Relaxed surfaces of LaNiO3 (Pnma)

Miller indices refer to the conventional cell with roughly a = 5.4 Å, b = 7.6 Å, c = 5.4 Å. A slab's termination, or an adsorbate's site, needn't be the most stable one. Unless it was free, the lattice is the bulk crystal's, which may come from another functional.

A (121) slab (16 La, 16 Ni and 48 O atoms, net moment 16 μB), relaxed in r2SCAN with the first 40 atoms held:
80
Lattice="7.6827 0 0 -0.1121 10.8371 0 0 0 26.1629" pbc="T T F"
O 3.794 1.706 6.766
O -0.028 3.752 6.781
O 3.678 7.119 6.796
O -0.083 9.153 6.805
O 5.643 5.365 7.498
La 5.676 2.754 7.683
La 5.579 8.16 7.734
O 5.584 10.68 7.66
Ni 3.792 0.179 7.806
La 1.85 2.729 7.753
Ni 7.528 5.277 7.813
Ni 3.767 5.593 7.823
La 1.746 8.08 7.812
Ni 7.499 10.689 7.81
O 1.859 0.214 7.878
O 1.808 5.494 7.968
O 7.418 1.51 8.848
O 3.852 3.934 8.836
O 7.368 6.925 8.846
O 3.606 9.355 8.839
O 3.989 1.197 9.405
O 7.506 4.274 9.424
O 3.926 6.606 9.415
O -0.039 9.696 9.421
O 1.864 2.626 10.218
La 1.93 0.056 10.434
O 1.809 7.883 10.379
La 5.794 0.04 10.45
Ni 3.785 2.723 10.477
Ni 7.627 2.723 10.477
La 1.777 5.405 10.503
La 5.641 5.389 10.519
Ni 3.729 8.141 10.477
Ni 7.571 8.141 10.477
O 5.65 8.399 10.575
O 5.706 2.819 10.735
O 0.086 1.185 11.652
O 3.559 4.243 11.66
O 7.485 6.602 11.654
O 3.483 9.647 11.674
O 3.707 1.542 12.073
O 0.155 3.902 12.058
O 3.858 6.965 12.071
O 0.098 9.311 12.069
O 5.65 10.754 12.961
O 5.708 5.193 13.138
La 5.712 8.176 13.133
Ni 3.84 0.018 13.217
La 1.853 2.674 13.239
La 5.676 2.693 13.208
Ni 3.79 5.442 13.221
Ni 7.625 5.405 13.223
La 1.885 8.146 13.195
Ni -0.11 10.821 13.218
O 1.863 5.647 13.331
O 1.921 0.091 13.486
O 7.478 1.526 14.271
O 3.727 3.869 14.257
O 7.437 6.961 14.261
O 3.851 9.291 14.254
O 4.044 1.213 14.852
O 0.05 4.212 14.864
O 3.972 6.638 14.862
O 7.501 9.63 14.867
O 1.861 8.072 15.72
O 1.92 2.522 15.791
La 1.934 0 15.938
Ni -0.014 2.546 15.871
Ni 3.857 2.872 15.867
La 1.921 5.476 15.882
Ni 7.58 7.97 15.86
Ni 3.827 8.289 15.868
O 5.769 2.871 16.039
La 5.769 5.402 15.952
La 5.678 10.813 16
O 5.707 8.195 16.196
O -0.008 1.026 16.918
O 3.754 4.399 16.88
O -0.012 6.448 16.888
O 3.701 9.808 16.903

A (121) slab with H added as an adsorbate (1 H, 16 La, 16 Ni and 48 O atoms, net moment 17 μB), relaxed in r2SCAN with the first 40 atoms held:
81
Lattice="7.6827 0 0 -0.1121 10.8371 0 0 0 26.1629" pbc="T T F"
O 3.794 1.706 6.766
O -0.028 3.752 6.781
O 3.678 7.119 6.796
O -0.083 9.153 6.805
O 5.644 5.365 7.498
La 5.676 2.754 7.683
La 5.579 8.16 7.734
O 5.584 10.68 7.66
Ni 3.792 0.179 7.806
La 1.85 2.729 7.753
Ni 7.528 5.277 7.813
Ni 3.767 5.593 7.823
La 1.746 8.08 7.812
Ni 7.499 10.689 7.81
O 1.859 0.214 7.878
O 1.808 5.494 7.968
O 7.418 1.51 8.848
O 3.852 3.934 8.836
O 7.368 6.925 8.846
O 3.606 9.355 8.839
O 3.989 1.197 9.405
O 7.506 4.274 9.424
O 3.926 6.606 9.415
O -0.039 9.696 9.421
O 1.864 2.626 10.218
La 1.93 0.056 10.434
O 1.809 7.883 10.379
La 5.794 0.04 10.45
Ni 3.785 2.723 10.477
Ni 7.627 2.723 10.477
La 1.777 5.405 10.503
La 5.641 5.389 10.519
Ni 3.729 8.141 10.477
Ni 7.571 8.141 10.477
O 5.65 8.399 10.575
O 5.706 2.819 10.735
O 0.086 1.185 11.652
O 3.559 4.243 11.66
O 7.485 6.602 11.654
O 3.483 9.647 11.674
O 3.703 1.542 12.081
O 0.16 3.895 12.066
O 3.868 6.957 12.09
O 0.096 9.309 12.071
O 5.642 10.747 12.957
La 5.72 8.179 13.126
Ni 3.839 0.009 13.214
La 5.666 2.688 13.209
O 5.704 5.182 13.173
Ni -0.055 5.399 13.208
Ni 3.788 5.444 13.235
La 1.888 8.158 13.185
Ni 7.57 10.822 13.216
La 1.854 2.672 13.266
O 1.866 5.659 13.334
O 1.925 0.083 13.492
O 7.463 1.521 14.272
O 3.701 3.917 14.335
O 7.422 6.93 14.279
O 3.855 9.279 14.256
O 4.055 1.19 14.8
O 0.067 4.188 14.873
O 3.959 6.62 14.912
O 7.496 9.611 14.86
O 1.854 8.056 15.729
O 1.904 2.47 15.837
La 1.868 5.517 15.835
Ni -0.02 2.52 15.904
Ni 3.855 2.799 15.891
La 5.825 5.413 15.879
Ni 7.572 7.973 15.879
Ni 3.825 8.283 15.889
La 1.806 10.811 15.939
La 5.677 10.787 15.987
O 5.79 2.86 16.096
O 5.705 8.181 16.22
O 7.658 0.985 16.939
O -0.015 6.401 16.892
O 3.695 9.827 16.912
O 3.736 4.408 17.111
H 3.767 4.123 18.029

A (121) slab with CO added as an adsorbate (1 C, 16 La, 16 Ni and 49 O atoms, net moment 16 μB), relaxed in r2SCAN with the first 40 atoms held:
82
Lattice="7.6827 0 0 -0.1121 10.8371 0 0 0 26.1629" pbc="T T F"
O 3.794 1.706 6.766
O -0.028 3.752 6.781
O 3.678 7.119 6.796
O -0.083 9.153 6.805
O 5.644 5.365 7.498
La 5.676 2.754 7.683
La 5.579 8.16 7.734
O 5.584 10.68 7.66
Ni 3.792 0.179 7.806
La 1.85 2.729 7.753
Ni 7.528 5.277 7.813
Ni 3.767 5.593 7.823
La 1.746 8.08 7.812
Ni 7.499 10.689 7.81
O 1.859 0.214 7.878
O 1.808 5.494 7.968
O 7.418 1.51 8.848
O 3.852 3.934 8.836
O 7.368 6.925 8.846
O 3.606 9.355 8.839
O 3.989 1.197 9.405
O 7.506 4.274 9.424
O 3.926 6.606 9.415
O -0.039 9.696 9.421
O 1.864 2.626 10.218
La 1.93 0.056 10.434
O 1.809 7.883 10.379
La 5.794 0.04 10.45
Ni 3.785 2.723 10.477
Ni 7.627 2.723 10.477
La 1.777 5.405 10.503
La 5.641 5.389 10.519
Ni 3.729 8.141 10.477
Ni 7.571 8.141 10.477
O 5.65 8.399 10.575
O 5.706 2.819 10.735
O 0.086 1.185 11.652
O 3.559 4.243 11.66
O 7.485 6.602 11.654
O 3.483 9.647 11.674
O 3.721 1.555 12.043
O 0.151 3.9 12.052
O 3.867 6.969 12.067
O 0.096 9.315 12.064
O 5.655 10.744 12.994
O 5.704 5.194 13.149
Ni 3.84 0.016 13.222
La 1.859 2.685 13.228
La 5.677 2.698 13.209
Ni -0.055 5.412 13.211
Ni 3.791 5.448 13.213
La 1.886 8.155 13.188
La 5.697 8.186 13.156
Ni -0.099 10.828 13.207
O 1.871 5.655 13.314
O 1.926 0.12 13.451
O 7.489 1.536 14.263
O 3.719 3.883 14.256
O 7.435 6.961 14.251
O 3.829 9.273 14.347
O 4.032 1.236 14.846
O 3.977 6.643 14.825
O 7.563 9.659 14.833
O 0.065 4.218 14.855
O 1.815 8.06 15.682
O 1.923 2.544 15.799
Ni -0.081 7.982 15.836
La 1.937 0.038 15.915
Ni -0.009 2.561 15.867
Ni 3.857 2.889 15.872
La 5.778 5.395 15.914
La 1.924 5.471 15.864
Ni 3.796 8.262 15.946
O 5.773 2.9 16.003
La 5.69 10.829 15.95
O 5.779 8.309 16.085
O -0.011 1.035 16.903
O 3.763 4.429 16.88
O -0.02 6.463 16.875
O 3.691 9.871 16.958
C 3.807 7.652 17.708
O 3.862 7.521 18.83

A (121) slab with CO added as an adsorbate (1 C, 16 La, 16 Ni and 49 O atoms, net moment 18 μB), relaxed in r2SCAN with the first 40 atoms held:
82
Lattice="7.6827 0 0 -0.1121 10.8371 0 0 0 26.1629" pbc="T T F"
O 3.794 1.706 6.766
O -0.028 3.752 6.781
O 3.678 7.119 6.796
O -0.083 9.153 6.805
O 5.644 5.365 7.498
La 5.676 2.754 7.683
La 5.579 8.16 7.734
O 5.584 10.68 7.66
Ni 3.792 0.179 7.806
La 1.85 2.729 7.753
Ni 7.528 5.277 7.813
Ni 3.767 5.593 7.823
La 1.746 8.08 7.812
Ni 7.499 10.689 7.81
O 1.859 0.214 7.878
O 1.808 5.494 7.968
O 7.418 1.51 8.848
O 3.852 3.934 8.836
O 7.368 6.925 8.846
O 3.606 9.355 8.839
O 3.989 1.197 9.405
O 7.506 4.274 9.424
O 3.926 6.606 9.415
O -0.039 9.696 9.421
O 1.864 2.626 10.218
La 1.93 0.056 10.434
O 1.809 7.883 10.379
La 5.794 0.04 10.45
Ni 3.785 2.723 10.477
Ni 7.627 2.723 10.477
La 1.777 5.405 10.503
La 5.641 5.389 10.519
Ni 3.729 8.141 10.477
Ni 7.571 8.141 10.477
O 5.65 8.399 10.575
O 5.706 2.819 10.735
O 0.086 1.185 11.652
O 3.559 4.243 11.66
O 7.485 6.602 11.654
O 3.483 9.647 11.674
O 3.676 1.543 12.046
O 0.161 3.924 12.086
O 3.859 6.972 12.078
O 0.103 9.31 12.089
O 5.653 10.808 12.925
O 5.708 5.167 13.145
La 5.744 8.173 13.098
Ni 3.839 0.009 13.226
Ni 7.667 0.008 13.214
La 1.855 2.676 13.221
La 5.654 2.677 13.166
Ni 3.799 5.464 13.221
La 1.939 8.158 13.171
Ni 7.608 5.435 13.275
O 1.857 5.687 13.39
O 1.892 0.048 13.505
O 7.476 1.579 14.26
O 3.72 3.916 14.301
O 3.945 9.284 14.337
O 7.297 6.916 14.472
O 3.979 1.242 14.809
O 7.362 9.724 14.786
O 4.054 6.681 14.865
O 0.059 4.249 15.008
O 1.897 7.893 15.718
O 1.905 2.516 15.787
La 1.989 5.459 15.845
La 1.915 0.07 15.947
Ni 0 2.573 15.91
Ni 3.797 2.829 15.882
La 5.64 5.214 15.894
Ni 0.048 8.177 15.871
Ni 3.765 8.325 15.942
La 5.762 0.164 16.045
O 5.735 2.765 16.064
O 3.674 4.358 16.904
O 3.677 9.911 16.889
O 0.026 1.062 16.957
O 6.473 8.857 17.283
O 7.034 6.718 17.412
O 4.87 7.274 17.418
C 6.095 7.623 17.436
